Relaxed structures from a DFT study of B on Si's site at the perfect screw dislocation in Si (Fd-3m)

They can include metastable forms and reference structures, such as a clean host or a free molecule. Learned potentials proposed many of the starting structures, and made any amorphous part.

The defect in the dipole's cell (BSi575, charge +1), relaxed in r2SCAN:
576
Lattice="20.3435 -18.8596 1.9249 19.8426 18.8596 -1.9245 0 0 15.3992" pbc="T T T"
Si 28.893 9.809 -0.957
Si 13.28 8.971 -0.687
Si 26.659 9.066 -0.736
Si 13.275 6.614 -0.622
Si 15.5 9.774 -0.552
Si 24.412 13.006 -0.578
Si 17.762 5.879 -0.461
Si 24.443 5.923 -0.536
Si 19.982 6.681 -0.452
Si 19.972 9.041 -0.496
Si 22.195 9.842 -0.539
Si 15.499 12.134 -0.52
Si 22.187 12.203 -0.487
Si 17.718 12.934 -0.447
Si 17.791 3.522 -0.318
Si 17.697 15.291 -0.313
Si 19.908 16.105 -0.294
Si 15.735 0.365 -0.025
Si 39.051 0.384 0.01
Si 19.845 18.458 -0.043
Si 13.569 -0.45 0.051
Si 5.592 0.443 0.08
Si 28.962 0.397 0.108
Si 24.659 -3.499 0.398
Si 13.503 -2.811 0.364
Si 5.483 2.788 0.36
Si 34.485 3.43 0.385
Si 26.879 -2.693 0.539
Si 32.269 2.563 0.492
Si 11.317 -3.702 0.646
Si 7.714 3.515 0.611
Si 11.307 -6.023 0.721
Si 7.708 5.89 0.706
Si 29.148 -6.654 0.836
Si 30.02 6.658 0.841
Si 29.144 -9.02 0.921
Si 30.022 9.018 0.92
Si 9.054 -6.69 1.043
Si 9.923 9.026 0.971
Si 9.922 6.661 1.053
Si 31.35 -5.856 1.176
Si 31.329 -3.47 1.241
Si 27.774 3.64 1.215
Si 27.775 5.968 1.156
Si 12.155 9.78 1.19
Si 25.55 9.842 1.237
Si 14.405 5.85 1.348
Si 25.545 12.209 1.299
Si 6.761 -2.664 1.378
Si 12.2 2.681 1.352
Si 16.629 6.646 1.44
Si 23.329 6.702 1.401
Si 16.622 9.006 1.389
Si 23.32 9.062 1.368
Si 18.843 9.806 1.429
Si 14.373 12.919 1.392
Si 4.542 -3.488 1.499
Si 33.569 -2.795 1.531
Si 25.581 2.786 1.519
Si 14.421 3.489 1.496
Si 21.107 5.903 1.479
Si 18.834 12.165 1.474
Si 21.053 12.967 1.461
Si 10.282 -0.548 1.606
Si 18.919 2.737 1.639
Si 21.133 3.544 1.616
Si 21.024 15.323 1.604
Si 33.406 -0.448 1.752
Si 25.551 0.428 1.822
Si 23.375 -0.379 1.907
Si 2.192 0.416 1.906
Si 12.402 0.355 1.886
Si 18.995 0.385 1.909
Si 35.649 0.351 1.893
Si 16.785 -0.428 1.958
Si 6.671 -0.338 2.028
Si 19.153 -16.123 2.184
Si 21.363 -15.306 2.203
Si 21.288 -3.536 2.211
Si 16.833 -2.784 2.191
Si 21.347 -12.949 2.337
Si 19.091 -6.701 2.343
Si 14.62 -3.588 2.294
Si 23.5 -2.722 2.259
Si 35.642 2.694 2.261
Si 4.357 3.577 2.287
Si 16.867 -12.236 2.376
Si 23.565 -12.145 2.412
Si 16.871 -9.872 2.428
Si 23.568 -9.786 2.445
Si 19.094 -9.062 2.387
Si 14.631 -5.946 2.425
Si 21.311 -5.893 2.354
Si 14.643 -13.055 2.465
Si 25.797 -6.622 2.518
Si 10.152 -2.774 2.513
Si 31.151 3.453 2.532
Si 12.414 -9.097 2.624
Si 25.787 -8.978 2.583
Si 12.416 -6.747 2.632
Si 28.051 -3.492 2.584
Si 28.033 -5.857 2.708
Si 28.854 0.509 2.709
Si 8.809 2.872 2.658
Si 31.151 5.822 2.69
Si 8.706 0.565 2.933
Si 28.896 9.82 2.898
Si 7.934 -5.87 3.034
Si 11.055 5.856 3.045
Si 32.496 -6.723 3.1
Si 28.913 2.812 3.057
Si 26.677 6.691 3.145
Si 26.668 9.054 3.137
Si 7.943 -3.5 3.154
Si 30.261 -2.77 3.231
Si 11.057 3.488 3.186
Si 13.277 6.646 3.232
Si 13.269 9.012 3.167
Si 24.448 5.923 3.321
Si 15.498 9.785 3.299
Si 22.192 9.835 3.308
Si 15.489 12.144 3.33
Si 24.408 12.996 3.261
Si 34.704 -3.584 3.445
Si 24.471 3.567 3.448
Si 17.756 5.871 3.386
Si 19.977 6.675 3.394
Si 19.969 9.034 3.351
Si 22.185 12.195 3.359
Si 17.709 12.943 3.405
Si 36.915 -2.784 3.549
Si 3.391 -2.718 3.48
Si 15.563 2.702 3.476
Si 17.78 3.512 3.527
Si 17.685 15.302 3.541
Si 22.258 2.765 3.559
Si 19.897 16.109 3.561
Si 26.818 -0.342 3.694
Si 3.236 -0.377 3.823
Si 36.849 -0.429 3.771
Si 32.494 0.342 3.845
Si 15.606 0.357 3.834
Si 22.321 0.413 3.826
Si 39.061 0.382 3.828
Si 19.815 18.46 3.829
Si 13.38 -0.457 3.933
Si 20.123 -0.4 3.856
Si 5.401 0.438 3.9
Si 22.491 -16.092 4.103
Si 18.017 -15.352 4.137
Si 17.957 -3.567 4.129
Si 20.17 -2.753 4.109
Si 30.374 -0.549 4.141
Si 24.65 -3.482 4.244
Si 13.488 -2.804 4.212
Si 5.469 2.797 4.213
Si 34.509 3.477 4.248
Si 18.002 -12.993 4.28
Si 24.686 -12.928 4.339
Si 20.223 -12.182 4.27
Si 20.222 -9.822 4.313
Si 15.757 -6.729 4.336
Si 22.444 -6.654 4.303
Si 17.975 -5.925 4.262
Si 13.534 -12.256 4.433
Si 15.756 -9.09 4.368
Si 22.444 -9.015 4.356
Si 24.666 -5.845 4.401
Si 26.869 -2.663 4.365
Si 32.289 2.666 4.381
Si 26.908 -12.144 4.512
Si 13.538 -9.899 4.503
Si 26.911 -9.789 4.524
Si 11.256 -3.529 4.46
Si 7.654 3.689 4.498
Si 11.266 -5.905 4.556
Si 7.667 6.008 4.573
Si 29.148 -6.68 4.698
Si 30.025 6.636 4.681
Si 29.139 -9.037 4.772
Si 9.927 9.032 4.827
Si 30.021 9.002 4.762
Si 9.05 -6.674 4.901
Si 9.918 6.673 4.9
Si 31.399 -6.016 5.027
Si 27.815 5.853 5.026
Si 31.41 -3.699 5.105
Si 27.833 3.471 5.116
Si 12.154 9.788 5.077
Si 25.537 9.861 5.08
Si 25.532 12.218 5.149
Si 6.77 -2.696 5.198
Si 12.21 2.652 5.229
Si 14.403 5.841 5.194
Si 23.321 6.703 5.25
Si 16.622 9.003 5.236
Si 23.315 9.062 5.218
Si 4.549 -3.505 5.336
Si 14.429 3.474 5.349
Si 21.101 5.905 5.326
Si 16.628 6.642 5.289
Si 18.845 9.806 5.277
Si 18.838 12.166 5.318
Si 14.376 12.918 5.256
Si 21.059 12.971 5.307
Si 33.595 -2.813 5.381
Si 25.595 2.776 5.375
Si 21.036 15.331 5.448
Si 8.685 0.534 5.455
Si 18.912 2.738 5.482
Si 21.125 3.548 5.459
Si 33.658 -0.454 5.688
Si 6.567 -0.372 5.733
Si 18.979 0.384 5.729
Si 25.733 0.433 5.654
Si 16.786 -0.432 5.758
Si 23.496 -0.372 5.757
Si 2.182 0.414 5.804
Si 35.821 0.357 5.767
Si 12.298 0.325 5.879
Si 19.157 -16.126 6.025
Si 21.369 -15.315 6.048
Si 16.826 -2.785 6.03
Si 14.615 -3.594 6.137
Si 21.3 -3.525 6.066
Si 23.519 -2.714 6.12
Si 35.669 2.698 6.107
Si 4.353 3.576 6.142
Si 21.351 -12.957 6.184
Si 16.879 -12.217 6.228
Si 19.1 -9.051 6.239
Si 19.098 -6.691 6.196
Si 21.318 -5.884 6.207
Si 14.659 -13.024 6.326
Si 23.57 -12.152 6.261
Si 16.878 -9.857 6.28
Si 23.567 -9.794 6.294
Si 14.631 -5.952 6.265
Si 12.408 -9.098 6.446
Si 25.793 -9.009 6.428
Si 12.408 -6.738 6.434
Si 25.791 -6.646 6.363
Si 28.016 -3.493 6.413
Si 8.817 2.757 6.365
Si 31.126 3.47 6.429
Si 10.162 -2.884 6.505
Si 28.014 -5.859 6.554
Si 31.137 5.84 6.554
Si 30.357 -0.577 6.661
Si 28.894 9.806 6.741
Si 10.263 -0.577 6.782
Si 7.918 -5.866 6.892
Si 11.039 5.849 6.889
Si 32.494 -6.715 7.021
Si 7.913 -3.5 7.032
Si 30.262 -2.88 6.951
Si 11.025 3.481 7.008
Si 26.665 6.708 6.95
Si 13.277 8.976 7.017
Si 26.66 9.06 6.96
Si 28.926 2.73 7.084
Si 13.274 6.617 7.079
Si 15.5 9.774 7.148
Si 24.412 13.005 7.119
Si 17.763 5.878 7.237
Si 24.445 5.92 7.162
Si 19.983 6.68 7.246
Si 19.973 9.04 7.202
Si 22.196 9.841 7.158
Si 15.498 12.133 7.182
Si 22.187 12.202 7.211
Si 34.699 -3.587 7.312
Si 3.41 -2.72 7.321
Si 15.58 2.709 7.333
Si 24.461 3.564 7.293
Si 17.717 12.935 7.254
Si 36.909 -2.782 7.414
Si 22.247 2.765 7.399
Si 17.792 3.521 7.38
Si 17.697 15.292 7.388
Si 19.907 16.105 7.406
Si 32.392 0.315 7.564
Si 22.306 0.411 7.632
Si 13.57 -0.451 7.749
Si 3.363 -0.375 7.679
Si 20.095 -0.4 7.683
Si 26.697 -0.368 7.721
Si 36.855 -0.432 7.693
Si 15.736 0.365 7.672
Si 39.046 0.384 7.712
Si 19.841 18.458 7.66
Si 5.588 0.443 7.78
Si 22.484 -16.09 7.963
Si 18.034 -15.342 7.983
Si 17.947 -3.561 7.975
Si 20.16 -2.752 7.953
Si 28.821 0.517 8.046
Si 18.012 -12.986 8.128
Si 20.23 -12.179 8.117
Si 17.968 -5.921 8.112
Si 24.659 -3.497 8.101
Si 13.503 -2.812 8.062
Si 5.482 2.788 8.06
Si 34.522 3.464 8.089
Si 24.687 -12.926 8.199
Si 20.225 -9.821 8.161
Si 15.752 -9.085 8.22
Si 22.446 -9.016 8.204
Si 15.748 -6.725 8.188
Si 22.445 -6.657 8.154
Si 32.306 2.641 8.212
Si 13.525 -12.237 8.289
Si 24.667 -5.856 8.25
Si 11.317 -3.703 8.344
Si 26.881 -2.691 8.257
Si 7.713 3.514 8.311
Si 26.902 -12.123 8.41
Si 13.525 -9.871 8.352
Si 26.909 -9.772 8.401
Si 11.307 -6.024 8.419
Si 7.707 5.89 8.407
Si 29.144 -6.659 8.547
Si 30.02 6.661 8.545
Si 29.143 -9.024 8.625
Si 30.023 9.022 8.62
Si 9.055 -6.692 8.741
Si 9.924 9.024 8.675
Si 9.922 6.659 8.754
Si 31.352 -5.875 8.903
Si 27.762 3.67 8.943
Si 27.769 5.99 8.868
Si 12.155 9.779 8.901
Si 25.55 9.841 8.933
Si 31.331 -3.494 9.024
Si 14.406 5.848 9.047
Si 25.545 12.208 8.995
Si 6.761 -2.665 9.077
Si 12.201 2.68 9.051
Si 16.63 6.645 9.139
Si 23.329 6.702 9.099
Si 16.623 9.004 9.088
Si 23.32 9.061 9.066
Si 18.845 9.805 9.128
Si 14.376 12.916 9.095
Si 4.543 -3.489 9.197
Si 33.573 -2.8 9.24
Si 25.573 2.791 9.227
Si 14.422 3.488 9.195
Si 21.108 5.903 9.177
Si 18.836 12.163 9.172
Si 21.054 12.967 9.159
Si 10.283 -0.549 9.305
Si 18.919 2.737 9.337
Si 21.133 3.544 9.314
Si 21.026 15.323 9.303
Si 33.437 -0.458 9.535
Si 25.517 0.434 9.547
Si 23.351 -0.379 9.618
Si 2.189 0.417 9.607
Si 12.403 0.355 9.584
Si 18.995 0.385 9.605
Si 35.669 0.355 9.621
Si 16.786 -0.428 9.655
Si 6.671 -0.338 9.726
Si 19.153 -16.122 9.883
Si 21.363 -15.306 9.903
Si 21.286 -3.535 9.911
Si 16.833 -2.784 9.889
Si 21.347 -12.949 10.037
Si 19.093 -6.697 10.043
Si 14.62 -3.588 9.992
Si 23.497 -2.721 9.961
Si 35.651 2.7 9.97
Si 4.357 3.578 9.987
Si 16.88 -12.223 10.076
Si 23.565 -12.143 10.112
Si 16.877 -9.862 10.128
Si 23.569 -9.784 10.145
Si 19.098 -9.056 10.087
Si 14.632 -5.945 10.124
Si 21.311 -5.891 10.055
Si 14.658 -13.03 10.167
Si 25.799 -6.616 10.221
Si 10.153 -2.774 10.212
Si 12.415 -9.095 10.324
Si 25.788 -8.973 10.285
Si 12.417 -6.745 10.332
Si 28.057 -3.474 10.306
Si 31.156 3.47 10.257
Si 28.034 -5.844 10.415
Si 8.81 2.87 10.357
Si 31.154 5.836 10.396
Si 28.857 0.529 10.615
Si 8.706 0.564 10.631
Si 28.895 9.824 10.599
Si 7.935 -5.871 10.732
Si 11.056 5.853 10.745
Si 32.497 -6.724 10.826
Si 28.908 2.848 10.786
Si 26.665 9.066 10.84
Si 7.944 -3.5 10.853
Si 11.058 3.486 10.886
Si 13.279 6.64 10.933
Si 26.669 6.707 10.853
Si 13.273 9.004 10.869
Si 30.246 -2.705 10.989
Si 24.444 5.928 11.023
Si 15.501 9.783 10.999
Si 22.193 9.835 11.006
Si 15.493 12.141 11.032
Si 24.409 12.995 10.959
Si 17.756 5.87 11.085
Si 19.977 6.674 11.093
Si 19.97 9.034 11.05
Si 22.186 12.195 11.058
Si 17.713 12.941 11.105
Si 34.708 -3.59 11.153
Si 3.393 -2.719 11.179
Si 15.563 2.701 11.175
Si 17.78 3.511 11.226
Si 24.464 3.572 11.154
Si 17.689 15.299 11.242
Si 36.918 -2.785 11.252
Si 22.252 2.767 11.26
Si 19.9 16.108 11.26
Si 26.778 -0.336 11.422
Si 3.238 -0.377 11.521
Si 36.854 -0.43 11.495
Si 15.607 0.356 11.532
Si 22.302 0.416 11.533
Si 39.064 0.383 11.537
Si 19.824 18.459 11.531
Si 13.381 -0.457 11.632
Si 20.111 -0.399 11.559
Si 32.45 0.332 11.593
Si 5.403 0.438 11.599
Si 22.491 -16.091 11.804
Si 18.024 -15.349 11.84
Si 17.956 -3.566 11.829
Si 20.168 -2.753 11.809
Si 24.645 -3.479 11.946
Si 13.489 -2.803 11.911
Si 5.47 2.797 11.912
Si 18.006 -12.99 11.981
Si 24.687 -12.927 12.039
Si 20.226 -12.18 11.971
Si 20.224 -9.82 12.013
Si 15.757 -6.726 12.036
Si 22.445 -6.652 12.004
Si 17.975 -5.923 11.962
Si 34.512 3.48 11.951
Si 13.54 -12.248 12.137
Si 15.758 -9.086 12.069
Si 22.446 -9.012 12.056
Si 24.666 -5.84 12.103
Si 26.86 -2.655 12.082
Si 30.355 -0.533 12.133
Si 32.296 2.665 12.095
Si 26.908 -12.142 12.212
Si 13.54 -9.893 12.204
Si 26.912 -9.786 12.224
Si 11.257 -3.528 12.159
Si 7.654 3.688 12.197
Si 11.266 -5.904 12.256
Si 7.668 6.008 12.272
Si 29.151 -6.673 12.401
Si 30.023 6.645 12.386
Si 29.139 -9.032 12.473
Si 9.928 9.031 12.525
Si 30.02 9.009 12.463
Si 9.05 -6.671 12.6
Si 9.919 6.672 12.599
Si 31.391 -5.988 12.743
Si 27.809 5.874 12.732
Si 31.391 -3.664 12.845
Si 27.827 3.499 12.829
Si 12.155 9.785 12.774
Si 25.534 9.867 12.784
Si 6.771 -2.697 12.897
Si 12.211 2.651 12.929
Si 14.406 5.836 12.894
Si 16.624 9.002 12.936
Si 23.314 9.065 12.919
Si 25.531 12.222 12.851
Si 4.55 -3.505 13.035
Si 14.43 3.471 13.049
Si 21.099 5.907 13.027
Si 16.629 6.641 12.989
Si 23.318 6.706 12.952
Si 18.847 9.804 12.976
Si 18.84 12.164 13.018
Si 14.377 12.918 12.954
Si 21.061 12.97 13.007
Si 33.592 -2.812 13.078
Si 25.592 2.78 13.078
Si 21.037 15.329 13.148
Si 8.687 0.534 13.154
Si 18.909 2.738 13.184
Si 21.121 3.55 13.161
Si 33.633 -0.461 13.415
Si 6.568 -0.372 13.432
Si 18.974 0.385 13.433
Si 25.706 0.435 13.373
Si 16.782 -0.432 13.46
Si 23.478 -0.37 13.463
Si 2.189 0.415 13.504
Si 35.798 0.353 13.48
Si 12.299 0.325 13.579
Si 19.16 -16.125 13.73
Si 21.372 -15.313 13.75
Si 16.826 -2.784 13.73
Si 14.615 -3.593 13.837
Si 21.296 -3.525 13.766
Si 23.512 -2.713 13.821
Si 35.665 2.693 13.813
Si 4.354 3.578 13.842
Si 21.354 -12.954 13.885
Si 16.881 -12.216 13.929
Si 19.1 -9.05 13.939
Si 19.097 -6.691 13.896
Si 21.316 -5.884 13.907
Si 14.661 -13.022 14.028
Si 23.573 -12.146 13.962
Si 16.879 -9.856 13.981
Si 23.573 -9.787 13.994
Si 14.631 -5.95 13.965
Si 12.408 -9.094 14.147
Si 25.8 -8.994 14.127
Si 12.408 -6.735 14.134
Si 25.808 -6.626 14.062
Si 28.065 -3.443 14.106
Si 8.818 2.757 14.064
Si 31.127 3.475 14.123
Si 10.162 -2.883 14.205
Si 28.032 -5.82 14.25
Si 31.14 5.841 14.252
B 30.386 -0.599 14.411
Si 10.264 -0.577 14.482
Si 7.918 -5.865 14.592
Si 30.276 -2.623 14.62
Si 11.039 5.849 14.587
Si 32.497 -6.719 14.714
Si 7.913 -3.498 14.733
Si 28.94 2.69 14.749
Si 11.026 3.48 14.708
Si 26.661 6.716 14.655
Si 34.7 -3.587 15.007
Si 3.412 -2.721 15.021
Si 15.58 2.709 15.035
Si 24.459 3.567 14.994
Si 36.911 -2.784 15.112
Si 22.245 2.767 15.1
Si 32.185 0.208 15.192
Si 22.299 0.412 15.337
Si 3.367 -0.376 15.379
Si 20.09 -0.4 15.387
Si 26.751 -0.367 15.393
Si 36.862 -0.433 15.388
Si 22.486 -16.09 15.664
Si 18.03 -15.344 15.686
Si 17.946 -3.562 15.676
Si 20.158 -2.752 15.655
Si 18.011 -12.989 15.829
Si 20.228 -12.18 15.817
Si 17.967 -5.921 15.812
Si 24.689 -12.925 15.898
Si 20.225 -9.822 15.861
Si 15.752 -9.085 15.92
Si 22.445 -9.016 15.904
Si 15.748 -6.725 15.888
Si 22.445 -6.658 15.852
Si 24.667 -5.856 15.948
Si 13.525 -12.237 15.988
Si 26.903 -12.121 16.108
Si 13.526 -9.871 16.052
Si 26.911 -9.769 16.099
